Relaxed structures: amorphous SiO2/HfO2 with an oxide layer of 75% Ga and 25% Ho

Each slab has the added oxide between SiO2 below and HfO2 above. Learned potentials melted, quenched and relaxed it. DFT then relaxed only its middle, for up to 12 steps.

A slab (Ga6Hf24Ho2O108Si24), relaxed in r2SCAN:
164
Lattice="10.5 0 0 0 10.5 0 0 0 29" pbc="T T F"
O 2.17 0.05 5.5
O 4.675 0.869 5.525
O 9.89 1.242 5.459
O 7.197 1.579 5.702
O 4.207 8.718 5.862
O 5.341 3.475 5.981
Si 3.661 10.243 6.13
Si 0.76 0.581 6.153
Si 5.706 1.906 6.245
O 4.379 6.017 6.239
O 2.787 3.875 6.342
Si 8.631 1.666 6.453
Si 4.265 4.461 6.694
Si 4.683 7.5 6.852
O 0.191 9.733 6.859
O 8.65 3.185 7.042
O 0.354 4.46 7.01
O 1.183 1.843 7.078
O 6.298 7.531 7.114
Si 1.56 3.396 7.289
O 8.454 5.859 7.417
Si 9.352 4.511 7.645
O 8.646 0.603 7.695
O 3.704 10.429 7.755
O 5.608 1.663 7.862
Si 7.62 7.162 8.001
O 8.622 8.437 7.998
Si 9.533 9.768 8.002
O 3.813 7.754 8.208
O 4.452 4.374 8.319
Si 4.726 0.668 8.785
O 2.054 3.38 8.835
O 9.582 4.357 9.242
Si 3.578 3.454 9.432
O 7.219 6.654 9.44
O 10.286 9.959 9.403
O 3.969 1.867 9.628
Si 3.635 7.424 9.834
O 5.487 10.245 9.818
O 2.247 6.614 10.17
O 10.271 2.008 10.257
Si 10.074 3.589 10.58
O 4.965 6.8 10.566
Si 10.165 0.449 10.663
O 3.586 8.81 10.705
O 3.614 4.205 10.841
Si 6.538 6.389 10.853
O 0.887 4.387 11.148
O 10.169 6.59 11.194
Si 4.75 9.824 11.216
O 8.727 0.027 11.324
Si 1.21 5.984 11.309
O 6.397 4.907 11.45
O 1 0.139 11.533
O 8.964 3.55 11.78
O 7.582 7.218 11.839
O 3.796 0.394 12.021
O 6.716 1.498 12.118
O 6.097 9.496 12.074
Si 7.393 0.038 12.244
Ga 4.709 4.694 12.166
Si 9.075 6.863 12.387
Si 2.261 0.108 12.521
O 1.773 6.403 12.795
Si 8.664 3.952 13.304
O 9.759 8.009 13.283
O 2.276 9.214 13.33
O 4.429 3.347 13.448
O 8.817 5.571 13.387
Ga 5.804 2.167 13.468
O 4.953 6.037 13.55
Ga 1.027 7.904 13.648
O 1.935 1.241 13.701
O 7.898 10.296 13.746
O 7.105 3.688 13.897
O 9.599 3.17 14.346
Ga 6.349 5.307 14.533
O 10.443 10.114 14.654
O 5.131 1.192 14.922
Si 1.259 0.514 14.987
Si 8.83 10.044 15.021
Ho 3.562 6.554 15.263
O 1.607 7.695 15.432
Ho 3.785 3.047 15.575
Ga 4.398 10.116 15.622
O 5.098 8.397 15.734
O 8.398 8.653 15.684
O 2.388 4.766 15.832
O 5.085 4.77 15.878
O 2.508 10.414 15.889
O 8.437 0.824 16.02
Ga 9.442 2.455 15.978
O 7.345 5.961 15.984
O 0.688 1.558 16.082
Hf 6.922 7.928 16.779
O 7.839 2.971 17.175
O 4.872 0.178 17.312
Hf 1.256 8.098 17.343
O 10.329 3.419 17.38
O 2.549 2.681 17.517
O 5.288 2.86 17.47
Hf 6.511 4.615 17.509
O 0.271 6.317 17.532
Hf 6.732 1.195 17.635
Hf 1.501 4.611 17.586
O 2.922 6.909 17.625
O 10.473 9.813 17.554
O 5.758 6.517 17.82
O 7.194 9.74 17.859
Hf 1.502 0.863 17.993
O 2.433 9.486 18.342
O 8.254 7.732 18.442
O 8.123 4.822 18.893
Hf 9.037 9.681 18.921
O 8.243 1.185 19.024
Hf 9.231 3.029 19.022
O 2.927 4.688 19.042
Hf 3.993 2.892 19.067
Hf 9.498 6.334 19.104
Hf 4.246 6.375 19.061
Hf 4.209 10.05 19.097
O 2.955 1.17 19.431
O 0.224 1.373 19.424
O 5.413 4.597 19.448
O 5.531 1.222 19.514
O 0.067 8.138 19.526
O 0.168 4.6 19.567
O 4.996 8.236 19.569
O 4.209 2.933 21.175
O 9.46 2.926 21.171
O 4.202 6.442 21.179
O 9.454 6.436 21.172
O 4.2 9.94 21.176
O 9.45 9.937 21.169
O 1.487 2.934 21.363
O 6.737 2.935 21.363
O 1.48 6.436 21.37
O 6.729 6.437 21.373
O 1.478 9.937 21.37
O 6.728 9.936 21.371
Hf 0.366 1.186 21.655
Hf 5.615 1.187 21.658
Hf 0.371 4.682 21.654
Hf 5.62 4.684 21.66
Hf 0.365 8.187 21.656
Hf 5.613 8.188 21.664
Hf 2.953 2.934 22.757
Hf 8.204 2.931 22.754
Hf 2.951 6.436 22.761
Hf 8.204 6.434 22.756
Hf 2.949 9.938 22.76
Hf 8.201 9.935 22.756
O 4.244 1.187 23.133
O 9.494 1.181 23.129
O 4.247 4.685 23.128
O 9.498 4.681 23.122
O 4.242 8.192 23.136
O 9.494 8.186 23.127
O 1.801 1.19 23.185
O 7.053 1.188 23.184
O 1.807 4.684 23.183
O 7.059 4.683 23.184
O 1.801 8.187 23.183
O 7.054 8.186 23.186

A slab (Ga6Hf24Ho2O108Si24), relaxed in r2SCAN:
164
Lattice="10.5 0 0 0 10.5 0 0 0 29" pbc="T T F"
O 2.688 8.373 5.357
O 5.634 8.903 5.397
O 8.114 7.74 5.454
O 8.917 5.226 5.689
O 0.233 7.231 5.678
O 9.83 2.774 5.902
O 2.514 5.866 6.027
O 7.098 3.295 6.106
Si 9.237 6.753 6.117
Si 4.132 8.754 6.059
O 1.936 1.716 6.177
Si 1.753 7.309 6.204
Si 7.04 8.724 6.201
O 4.945 4.82 6.348
O 4.581 2.198 6.367
Si 8.638 3.799 6.402
O 7.721 10.191 6.42
Si 0.407 1.832 6.729
O 3.812 10.216 6.667
O 10.269 0.332 6.773
Si 5.612 3.394 6.771
Si 3.354 1.25 6.878
Si 3.883 5.871 6.922
O 4.424 7.41 6.947
Si 8.854 0.055 7.533
O 9.16 6.843 7.74
O 6.888 8.104 7.723
O 1.863 7.658 7.824
O 8.757 3.938 8.029
O 0.353 2.418 8.267
O 3.043 1.366 8.447
O 8.46 1.379 8.383
O 5.71 3.415 8.375
O 3.432 5.638 8.477
Si 8.254 7.881 8.594
O 9.001 9.326 8.577
Si 9.342 2.672 8.861
Si 2.546 6.866 9.102
O 2.259 3.643 9.714
Si 2.768 2.136 9.789
Si 5.631 2.949 9.952
O 1.497 5.999 10.033
O 7.891 7.442 10.076
O 3.084 7.907 10.236
O 4.241 2.25 10.441
O 9.361 3.125 10.417
O 1.69 1.252 10.529
O 6.72 1.881 10.49
O 7.33 9.903 10.848
O 5.705 4.26 10.909
Si 1.985 4.699 10.889
Si 7.823 8.448 11.366
Si 6.714 0.681 11.614
Si 2.449 8.192 11.723
Si 9.723 3.976 11.773
O 3.32 4.901 11.835
O 1.651 9.563 11.806
O 0.845 4.117 11.872
O 9.143 5.457 11.935
Si 1.42 0.646 11.979
O 9.279 8.482 12.034
O 10.35 0.895 12.233
O 5.295 0.363 12.288
Si 4.806 4.378 12.268
O 1.419 7.099 12.403
O 6.717 7.92 12.403
Ga 10.014 6.934 12.557
O 7.734 1.056 12.84
O 3.614 8.213 12.853
O 2.387 1.321 13.052
O 9.183 3.116 13.082
Si 9.24 1.465 13.235
O 5.613 5.464 13.191
O 4.897 3.07 13.266
Ga 4.179 1.296 13.366
Hf 5.283 7.439 13.592
O 10.228 6.999 14.388
Ho 6.797 3.937 14.634
Ho 1.927 7.303 14.625
O 9.643 0.963 14.707
O 3.867 6.55 14.916
O 4.058 0.383 14.987
O 5.971 8.036 15.393
O 1.749 9.331 15.609
O 8.379 4.981 15.677
O 6.768 2.245 15.847
Ga 9.889 5.975 15.847
Si 2.855 0.051 15.958
Hf 10.215 10.289 16.147
O 1.223 5.886 16.248
O 1.808 1.262 16.304
O 5.888 5.004 16.327
O 8.777 9.019 16.254
Ga 4.965 6.608 16.371
Ga 7.034 8.773 16.773
O 9.164 0.865 17.486
O 9.149 6.551 17.507
O 3.467 10.1 17.48
Hf 7.278 1.69 17.578
Hf 7.461 5.355 17.638
O 3.695 6.917 17.727
O 6.396 10.285 17.652
O 0.676 3.628 17.783
O 6.43 7.25 17.77
O 3.216 3.671 17.866
O 8.206 3.518 17.992
Hf 1.895 2.082 18.149
Hf 1.936 5.404 18.116
O 0.792 10.128 18.153
Ga 2.179 8.892 18.323
O 1.167 7.408 18.511
O 5.702 1.945 18.901
O 5.844 5.136 19.103
Hf 4.863 10.416 19.205
Hf 4.567 3.592 19.349
Hf 9.767 3.582 19.31
Hf 9.856 6.99 19.342
Hf 9.747 0.23 19.376
Hf 4.928 7.036 19.375
O 0.5 1.875 19.593
O 0.528 5.266 19.579
O 3.276 1.755 19.702
O 5.788 8.812 19.745
O 8.992 8.839 19.701
O 8.444 1.751 19.818
O 3.342 5.38 19.815
O 8.501 5.408 19.75
O 3.3 8.895 19.763
O 4.469 0.073 21.439
O 9.718 0.074 21.438
O 4.464 3.582 21.436
O 9.715 3.575 21.438
O 4.47 7.075 21.436
O 9.719 7.077 21.435
O 1.942 0.076 21.633
O 7.192 0.075 21.629
O 1.939 3.576 21.633
O 7.189 3.576 21.632
O 1.945 7.078 21.627
O 7.194 7.077 21.635
Hf 3.055 1.826 21.922
Hf 8.306 1.826 21.922
Hf 3.058 5.327 21.92
Hf 8.306 5.326 21.921
Hf 3.061 8.827 21.922
Hf 8.31 8.826 21.923
Hf 0.473 0.074 23.021
Hf 5.726 0.074 23.02
Hf 0.469 3.575 23.022
Hf 5.718 3.576 23.019
Hf 0.476 7.076 23.017
Hf 5.723 7.076 23.021
O 1.619 1.825 23.449
O 4.429 1.832 23.391
O 6.869 1.824 23.445
O 9.678 1.827 23.395
O 1.619 5.326 23.443
O 4.426 5.329 23.396
O 6.868 5.325 23.446
O 9.679 5.329 23.392
O 1.625 8.825 23.445
O 4.434 8.825 23.396
O 6.875 8.827 23.447
O 9.685 8.827 23.395

A slab (Ga6Hf24Ho2O108Si24), relaxed in r2SCAN:
164
Lattice="10.5 0 0 0 10.5 0 0 0 29" pbc="T T F"
O 8.064 9.692 5.286
O 6.904 7.275 5.527
O 8.141 2.042 5.727
O 1.685 6.778 5.797
O 9.667 7.594 5.802
O 1.143 9.414 5.791
O 4.306 6.373 5.924
Si 8.178 8.204 5.991
O 1.596 1.596 6.105
O 2.412 4.269 6.165
Si 8.206 0.493 6.281
Si 0.683 7.931 6.325
O 10.346 3.455 6.48
Si 2.838 5.842 6.451
Si 5.647 7.048 6.58
Si 0.858 0.258 6.673
Si 1.409 3.101 6.738
O 9.749 0.4 6.795
Si 8.802 3.103 6.804
O 8.108 4.556 6.979
O 5.395 8.51 7.309
O 6.993 0.261 7.376
O 7.948 8.412 7.612
O 6.148 6.028 7.728
O 2.857 6.079 8.045
O 0.767 7.976 7.955
Si 6.639 9.309 8.044
O 8.52 2.298 8.201
O 1.36 10.481 8.196
O 1.627 2.932 8.325
Si 7.375 5.182 8.296
Si 0.899 9.18 9.046
O 5.742 1.793 9.088
O 4.3 4.042 9.093
O 6.852 3.969 9.23
Si 7.274 2.377 9.272
Si 3.256 5.239 9.4
O 8.235 5.987 9.528
O 6.486 9.493 9.606
Si 1.877 2.859 9.892
Si 4.684 2.694 9.967
O 2.049 8.539 9.985
O 10.358 9.891 10.121
O 3.219 2.002 10.163
O 2.053 4.468 10.241
O 3.979 6.37 10.268
O 7.881 1.821 10.623
O 0.673 2.022 10.581
O 4.158 9.858 10.85
Si 5.737 9.483 11.042
Si 8.411 5.585 11.09
Si 0.405 0.52 11.208
Si 2.757 9.226 11.249
O 5.322 2.915 11.416
O 5.7 7.91 11.435
O 9.1 4.237 11.457
Si 4.526 6.858 11.684
O 1.788 10.386 11.795
Ga 8.842 2.471 12.011
O 6.346 10.462 12.121
O 8.033 6.611 12.205
O 3.142 7.823 12.212
O 9.895 0.933 12.405
Ga 6.099 1.721 12.553
O 4.828 5.695 12.676
O 7.694 2.266 13.398
O 1.252 6.078 13.7
Si 2.208 7.335 13.655
Si 7.903 7.435 13.722
O 8.986 8.58 13.721
O 1.589 8.773 13.888
O 6.426 8.045 14.017
O 5.176 1.918 14.127
Ga 4.446 5.354 14.421
Ho 9.183 0.074 14.474
O 3.123 4.105 14.623
O 3.353 6.879 14.747
O 2.061 1.093 14.897
O 8.075 6.279 14.888
Hf 3.584 2.272 15.156
O 5.98 4.699 15.185
O 7.18 0.138 15.381
O 4.1 9.716 15.47
Ho 6.935 2.365 15.637
Hf 5.927 9.138 15.646
Hf 2.045 9.761 15.56
O 9.284 2.032 15.679
Hf 1.724 5.568 15.756
O 0.696 3.9 16.04
Si 6.938 5.787 15.962
O 0.032 10.081 16.097
O 0.902 7.299 16.343
O 6.051 7.1 16.451
Si 10.363 2.684 16.679
O 4.648 2.169 16.805
O 3.383 5.382 16.894
O 7.515 5.012 17.227
O 0.933 1.734 17.571
O 2.145 9.795 17.582
O 7.032 2.045 17.777
O 6.095 9.229 17.797
O 9.511 3.232 17.952
Ga 0.11 7.223 18.005
O 9.087 8.737 18.06
Hf 0.075 10.12 18.12
O 1.258 5.651 18.349
Ga 5.456 7.463 18.258
Hf 5.218 2.056 18.745
Hf 3.306 5.42 18.786
O 5.355 5.666 18.775
O 9.269 6.231 18.805
Ga 10.269 4.644 18.991
O 3.721 7.628 18.966
O 3.643 3.409 19.057
O 9.052 0.477 19.223
Hf 7.577 9.416 19.217
O 3.727 0.716 19.287
Hf 2.093 2.091 19.287
Hf 7.397 5.429 19.252
O 0.926 8.356 19.278
Hf 8.166 2.289 19.412
Hf 2.788 9.339 19.381
O 6.782 7.511 19.716
O 6.454 0.599 19.831
O 6.365 3.551 19.769
O 1.185 0.357 19.851
O 1.054 3.661 19.896
O 8.803 4.073 20.057
O 2.348 2.164 21.463
O 7.604 2.161 21.471
O 2.353 5.66 21.463
O 7.603 5.654 21.468
O 2.348 9.157 21.462
O 7.597 9.163 21.47
O 5.074 2.16 21.657
O 10.324 2.164 21.667
O 5.076 5.66 21.665
O 10.325 5.664 21.66
O 5.072 9.163 21.665
O 10.318 9.16 21.655
Hf 0.934 0.41 21.943
Hf 0.939 3.914 21.948
Hf 0.938 7.414 21.945
Hf 6.188 0.412 21.954
Hf 6.19 3.909 21.951
Hf 6.186 7.411 21.951
Hf 3.6 2.16 23.047
Hf 3.597 9.16 23.05
Hf 8.852 2.161 23.058
Hf 3.6 5.659 23.051
Hf 8.854 5.66 23.053
Hf 8.852 9.159 23.052
O 2.301 0.41 23.416
O 7.554 0.414 23.43
O 2.303 3.915 23.426
O 7.555 3.91 23.429
O 2.305 7.412 23.42
O 7.557 7.41 23.421
O 4.743 0.415 23.475
O 9.996 0.406 23.471
O 4.745 3.906 23.47
O 9.998 3.915 23.476
O 4.746 7.409 23.476
O 9.999 7.413 23.473

A slab (Ga6Hf24Ho2O108Si24), relaxed in r2SCAN:
164
Lattice="10.5 0 0 0 10.5 0 0 0 29" pbc="T T F"
O 3.106 8.949 5.291
O 0.48 10.253 5.32
O 5.95 8.423 5.443
O 4.925 0.256 5.772
O 8.492 9.428 5.879
O 8.967 1.576 6.021
Si 4.584 9.181 5.969
Si 1.683 9.349 6.014
O 7.892 6.78 6.117
Si 9.61 0.079 6.199
Si 7.364 8.308 6.287
O 0.907 7.991 6.408
O 6.48 2.259 6.535
O 8.209 4.13 6.711
O 10.202 5.732 6.83
Si 8.014 2.541 6.943
Si 5.309 1.259 6.976
Si 8.597 5.654 7.061
O 3.987 2.076 7.344
O 2.145 10.183 7.326
Si 0.682 6.831 7.486
O 4.511 8.769 7.563
O 10.131 0.107 7.756
O 2.105 6.207 7.858
O 7.072 8.589 7.87
O 5.833 0.377 8.239
Si 1.116 0.447 8.319
O 1.533 2.036 8.304
O 8.243 2.182 8.515
Si 3.064 2.583 8.543
Si 5.747 9.278 8.509
O 3.358 4.165 8.61
O 8.265 6.064 8.611
O 0.012 7.313 8.891
Si 2.675 5.5 9.177
Si 9.131 6.944 9.645
Si 7.229 2.309 9.769
O 6.11 3.336 9.796
O 1.125 10.375 9.824
O 3.404 2 10.001
O 3.78 6.325 10.013
O 5.648 8.924 10.036
O 1.39 5.126 10.094
O 8.495 8.192 10.34
O 9.456 5.825 10.934
O 6.342 6.265 11.035
O 7.656 1.436 11.064
Ga 6.883 8.245 11.207
Si 4.735 6.288 11.322
Si 0.447 5.175 11.369
Si 1.386 10.078 11.365
O 5.191 0.856 11.459
Si 3.737 1.49 11.465
O 1.643 8.484 11.617
O 2.69 0.344 11.888
O 0.264 3.76 12.065
Si 6.623 0.773 12.183
O 4.568 7.68 12.174
O 4.04 5.173 12.33
Ga 7.909 5.735 12.334
O 0.159 0.003 12.358
O 6.954 9.712 12.425
O 1.151 6.101 12.54
O 3.634 2.614 12.627
O 7.631 7.451 12.864
Si 1.358 7.639 12.964
O 6.751 4.535 13.07
Si 3.666 4.015 13.375
O 0.008 8.223 13.649
O 6.488 1.414 13.661
O 9.241 5.31 13.676
Si 10.349 9.857 13.807
Hf 4.516 8.23 14.026
Hf 0.296 3.96 14.068
O 2.493 7.842 14.131
Ga 7.767 8.719 14.155
O 2.347 4.14 14.337
Si 6.144 4.906 14.478
O 3.855 10.124 14.53
O 8.919 10.089 14.462
O 10.247 2.213 14.616
O 4.746 4.071 14.647
O 5.591 6.461 14.671
Ga 5.423 0.561 14.854
O 0.939 10.291 14.963
O 6.183 9.178 15.056
Ga 8.916 5.864 15.421
O 7.27 4.63 15.674
O 7.964 7.382 15.686
O 10.411 4.91 15.909
O 5.039 1.931 16.031
Hf 2.422 9.204 16.019
O 4.144 8.085 16.215
Hf 0.145 1.289 16.297
Ho 3.363 3.902 16.613
Hf 6.018 7.388 16.561
O 1.478 2.715 16.836
O 1.231 7.957 16.915
O 9.223 2.57 17.237
Ga 7.739 3.683 17.217
O 1.742 0.028 17.423
O 5.297 5.634 17.392
O 9.491 0.091 17.582
Si 5.29 1.776 17.631
O 5.481 0.183 17.81
O 2.036 5.141 17.813
Hf 0.249 4.072 17.927
O 8.849 5.028 17.922
O 6.601 2.617 18.123
O 3.92 2.419 18.247
Hf 0.079 8.92 18.233
O 8.91 7.905 18.289
O 6.216 7.893 18.505
O 0.233 2.412 19.237
Hf 9.163 1.1 19.306
Ho 2.228 1.269 19.256
O 3.836 7.593 19.347
Hf 5.351 6.134 19.367
Hf 2.207 6.45 19.413
Hf 5.541 9.578 19.408
Hf 9.085 6.372 19.455
O 0.569 7.615 19.642
O 0.254 5.117 19.773
O 0.175 10.366 19.84
O 3.747 5.075 19.928
O 7.25 5.517 19.91
O 3.775 10.353 19.922
O 7.36 10.403 19.875
O 2.039 1.16 21.532
O 5.54 1.16 21.536
O 9.04 1.161 21.536
O 2.041 6.412 21.541
O 5.54 6.408 21.539
O 9.044 6.412 21.538
O 2.044 3.885 21.731
O 5.543 3.881 21.733
O 9.043 3.885 21.736
O 2.043 9.133 21.734
O 5.544 9.131 21.73
O 9.042 9.133 21.732
Hf 0.293 5 22.023
Hf 3.793 4.998 22.021
Hf 7.293 4.997 22.021
Hf 0.292 10.248 22.017
Hf 3.794 10.246 22.016
Hf 7.294 10.248 22.019
Hf 2.043 2.41 23.118
Hf 5.542 2.409 23.122
Hf 9.043 2.41 23.122
Hf 2.042 7.662 23.126
Hf 5.542 7.66 23.122
Hf 9.042 7.661 23.123
O 0.292 1.115 23.489
O 3.792 1.114 23.487
O 7.293 1.114 23.493
O 0.295 3.555 23.546
O 3.792 3.556 23.546
O 7.291 3.555 23.548
O 0.291 6.366 23.497
O 3.794 6.365 23.494
O 7.293 6.365 23.492
O 0.292 8.809 23.546
O 3.794 8.807 23.547
O 7.291 8.806 23.547

A slab (Ga6Hf24Ho2O108Si24), relaxed in r2SCAN:
164
Lattice="10.5 0 0 0 10.5 0 0 0 29" pbc="T T F"
O 5.563 3.87 5.284
O 8.309 4.967 5.298
O 2.836 3.386 5.518
O 0.028 6.51 5.558
O 0.514 9.245 5.674
O 0.252 3.848 5.782
O 1.137 1.319 5.976
Si 7.028 4.199 5.986
Si 9.777 5.136 6.02
O 6.629 0.207 6.178
O 9.182 0.542 6.197
O 7.637 2.713 6.194
Si 4.324 3.213 6.16
O 4.456 1.588 6.289
Si 1.472 2.885 6.255
O 4.326 9.26 6.338
Si 0.607 7.782 6.388
Si 0.201 0.11 6.509
Si 5.103 0.162 6.73
Si 7.81 1.194 6.694
O 2.194 7.564 6.706
O 6.644 5.121 7.281
Si 3.623 8.075 7.277
O 4.559 6.758 7.49
O 4.365 4.037 7.583
O 9.522 5.233 7.607
O 10.154 7.907 7.711
O 1.792 2.909 7.846
Si 5.218 5.362 8.049
O 0.399 10.289 8.13
O 5.194 0.178 8.338
O 7.838 1.337 8.296
O 3.38 8.829 8.702
Si 10.381 8.952 8.943
Si 9.651 5.508 9.211
Si 2.253 2.395 9.338
Si 3.939 10.206 9.29
O 2.844 0.852 9.361
O 8.369 6.469 9.495
O 5.205 5.27 9.649
O 8.954 9.027 9.698
Si 7.387 1.733 9.788
O 6.278 2.931 9.785
O 0.567 6.181 9.788
O 3.505 3.23 9.957
O 9.542 4.185 10.092
O 0.972 8.675 10.08
O 0.935 2.386 10.248
Si 4.995 3.789 10.338
Si 8.069 7.805 10.324
O 6.553 8.369 10.3
O 6.577 0.528 10.467
O 8.739 1.892 10.635
O 4.426 9.614 10.842
Si 10.021 2.867 10.935
Si 1.157 7.265 10.861
O 2.769 7.266 11.186
Si 6.138 9.687 11.15
O 5.076 3.974 11.919
O 8.37 7.51 11.854
Si 3.539 8.427 12.009
O 0.401 7.222 12.281
O 10.229 2.942 12.497
O 2.6 9.525 12.674
O 6.427 9.824 12.691
Si 9.487 7.567 13.019
O 4.655 7.837 12.984
O 3.837 1.988 13.11
Si 4.782 3.289 13.355
O 9.449 9.106 13.575
Hf 3.012 0.457 13.966
O 6.202 2.745 13.986
Ga 5.722 8.872 14.071
O 9.025 6.628 14.195
O 4.123 4.376 14.345
Ho 10.069 2.111 14.465
O 1.417 1.052 14.71
Si 8.794 9.428 15.03
O 4.641 10.164 14.976
O 8.609 0.566 15.14
O 8.849 3.943 15.058
Ga 7.069 3.897 15.174
O 7.176 8.99 15.229
O 0.881 5.458 15.382
Ga 9.538 5.594 15.548
O 6.348 5.478 15.669
Ho 6.479 0.764 15.78
Hf 4.51 5.147 16.163
O 9.772 8.814 16.152
Ga 1.492 4.129 16.294
O 0.236 2.784 16.497
O 6.48 2.76 16.546
O 3.172 3.532 16.703
O 3.836 6.891 16.779
O 9.118 6.215 17.338
Hf 10.048 7.934 17.881
O 1.488 9.507 17.891
O 6.807 0.612 17.959
O 5.085 4.44 18.08
O 1.353 7.017 18.089
Hf 3.05 8.154 18.113
O 1.309 4.417 18.214
O 4.949 9.079 18.154
O 8.227 8.885 18.337
Hf 10.314 2.913 18.419
O 8.361 3.643 18.352
Hf 6.452 2.766 18.548
Ga 3.078 3.076 18.532
Ga 6.553 8.266 18.517
O 4.487 1.882 18.75
O 9.794 1.092 18.939
O 1.666 1.964 19.038
O 6.619 6.586 19.169
Hf 1.211 0.077 19.538
Hf 8.403 5.36 19.482
Hf 8.215 0.056 19.573
Hf 5.047 0.166 19.612
Hf 4.896 5.534 19.707
Hf 1.311 5.743 19.659
O 9.945 6.656 19.719
O 3.322 6.851 19.668
O 3.199 4.237 20.049
O 3.138 9.728 19.976
O 6.593 4.241 20.143
O 10.142 4.164 20.122
O 10.121 9.39 20.066
O 6.722 1.45 20.165
O 6.54 9.295 20.159
O 1.366 0.092 21.738
O 4.871 0.089 21.738
O 8.37 0.093 21.739
O 1.375 5.342 21.752
O 4.874 5.341 21.752
O 8.377 5.346 21.758
O 1.37 2.815 21.943
O 4.873 2.814 21.94
O 8.373 2.818 21.947
O 1.375 8.062 21.935
O 4.873 8.06 21.936
O 8.374 8.065 21.944
Hf 3.123 3.93 22.232
Hf 6.622 3.933 22.237
Hf 10.123 3.933 22.239
Hf 3.124 9.178 22.218
Hf 6.622 9.178 22.222
Hf 10.125 9.18 22.22
Hf 1.369 1.34 23.326
Hf 4.871 1.34 23.325
Hf 8.37 1.34 23.328
Hf 1.376 6.596 23.333
Hf 4.874 6.594 23.334
Hf 8.376 6.597 23.34
O 3.121 0.047 23.69
O 6.62 0.046 23.695
O 10.118 0.045 23.695
O 3.126 5.299 23.707
O 6.624 5.299 23.712
O 10.131 5.299 23.715
O 3.121 2.488 23.756
O 6.62 2.487 23.759
O 10.12 2.487 23.761
O 3.124 7.744 23.754
O 6.622 7.742 23.756
O 10.128 7.743 23.754

A slab (Ga6Hf24Ho2O108Si24), relaxed in r2SCAN:
164
Lattice="10.5 0 0 0 10.5 0 0 0 29" pbc="T T F"
O 8.124 0.929 5.365
O 7.974 6.078 5.509
O 0.269 1.223 5.638
O 9.106 3.44 5.566
O 7.489 8.835 5.583
O 5.513 0.102 5.679
Si 9.298 1.867 6.004
Si 7.098 10.354 6.027
O 2.879 0.58 6.178
O 4.642 2.486 6.27
Si 8.251 4.642 6.288
O 5.643 7.14 6.303
Si 7.268 7.373 6.263
O 1.047 9.253 6.442
O 6.774 4.021 6.488
O 4.247 4.987 6.525
Si 1.318 0.357 6.558
Si 4.408 0.924 6.562
O 2.831 7.26 6.622
Si 4.265 6.544 6.945
Si 5.257 3.793 6.957
Si 1.547 7.996 7.348
O 7.22 0.104 7.639
O 9.171 1.807 7.624
O 0.276 7.023 7.631
O 9.016 5.047 7.677
O 8.074 7.434 7.696
O 1.049 0.831 8.095
O 4.71 0.629 8.152
Si 9.333 6.546 8.251
O 5.75 8.758 8.456
O 5.366 3.629 8.569
O 4.401 6.579 8.567
Si 6.03 10.327 8.693
Si 10.263 1.562 8.776
O 2.059 8.61 8.756
O 2.837 3.448 9.129
O 0.246 3.081 9.181
Si 5.276 7.582 9.489
Si 4.311 3.805 9.815
O 9.157 6.513 9.842
Si 1.544 3.231 10.129
O 6.524 0.224 10.188
O 9.702 0.928 10.173
O 6.49 6.857 10.223
Si 2.551 8.249 10.22
O 4.149 8.273 10.444
O 7.565 4.46 10.565
O 1.985 6.807 10.605
Si 7.827 6.008 10.697
O 3.984 5.091 10.81
O 4.958 2.78 10.924
O 1.511 1.86 11.036
Ho 7.731 2.453 11.187
O 1.495 4.411 11.221
O 1.864 9.359 11.162
O 8.169 8.902 11.313
Si 2.561 5.589 11.495
Si 0.025 1.444 11.592
Si 6.974 9.965 11.635
O 9.617 2.615 12.123
O 8.212 6.461 12.231
O 5.741 9.178 12.304
Si 0.908 9.273 12.435
O 7.58 0.641 12.51
Si 8.72 7.971 12.533
O 10.365 8.058 12.478
O 0.211 0.212 12.643
Si 4.949 2.665 12.562
O 4.715 1.109 12.874
O 6.497 3.098 12.98
O 2.596 6.06 13.039
O 3.854 3.398 13.469
O 1.958 9.055 13.685
Hf 4.649 9.886 13.791
O 8.221 8.46 13.975
Ga 2.506 7.33 14.26
Ga 7.244 2.781 14.643
O 4.273 7.858 14.637
O 3.09 0.487 14.905
O 8.436 1.497 15.022
Ga 3.761 2.312 14.95
O 6.034 10.248 15.001
O 5.841 5.643 15.19
Hf 8.024 10.144 15.159
O 8.314 4.124 15.432
Ga 1.475 10.156 15.36
O 10.176 9.536 15.544
Ga 7.636 5.927 15.638
O 5.612 2.668 15.727
Si 5.138 6.993 15.74
O 1.767 7.758 15.898
O 2.477 2.891 16.035
O 9.352 6.389 16.125
O 6.502 7.782 16.189
Ga 10.362 7.866 16.387
O 4.137 6.912 17.055
O 1.602 10.235 17.234
O 7.664 10.203 17.206
Hf 9.378 4.095 17.278
Hf 6.04 3.489 17.53
O 0.828 4.956 17.487
O 7.392 5.212 17.462
O 4.183 4.287 17.735
O 4.406 9.572 17.713
Hf 2.201 3.433 17.818
Hf 2.666 8.474 17.751
O 0.261 2.439 18.041
O 8.022 2.842 17.996
Hf 6.46 8.766 17.963
O 0.555 7.808 18.126
O 8.16 7.873 18.546
O 5.632 1.881 18.586
Hf 0.904 0.665 18.93
Ho 7.834 0.949 18.989
O 2.716 1.842 18.964
Hf 4.282 0.532 19.128
Hf 4.283 5.841 19.05
Hf 0.875 6.114 19.132
Hf 7.589 6.172 19.209
O 2.71 7.153 19.235
O 5.782 7.202 19.166
O 9.475 5.111 19.329
O 9.678 10.391 19.523
O 2.437 4.71 19.598
O 6.015 4.667 19.592
O 2.501 9.841 19.567
O 6.117 10.024 19.618
O 0.792 0.679 21.237
O 4.291 0.686 21.234
O 7.792 0.686 21.236
O 0.795 5.928 21.241
O 4.292 5.937 21.238
O 7.791 5.938 21.241
O 0.794 3.403 21.431
O 4.293 3.411 21.434
O 7.796 3.412 21.429
O 0.792 8.652 21.422
O 4.293 8.659 21.436
O 7.791 8.659 21.434
Hf 2.542 4.524 21.724
Hf 6.044 4.528 21.719
Hf 9.546 4.526 21.722
Hf 2.541 9.773 21.715
Hf 6.042 9.776 21.721
Hf 9.543 9.775 21.716
Hf 0.792 1.935 22.822
Hf 4.291 1.938 22.82
Hf 7.793 1.942 22.818
Hf 0.792 7.19 22.82
Hf 4.292 7.188 22.825
Hf 7.792 7.191 22.825
O 2.541 0.643 23.187
O 6.039 0.648 23.19
O 9.541 0.645 23.189
O 6.045 3.088 23.244
O 9.543 3.087 23.249
O 2.545 5.895 23.195
O 6.04 5.897 23.193
O 9.543 5.897 23.194
O 2.537 8.338 23.246
O 9.546 8.34 23.245
O 2.54 3.085 23.252
O 6.043 8.339 23.253
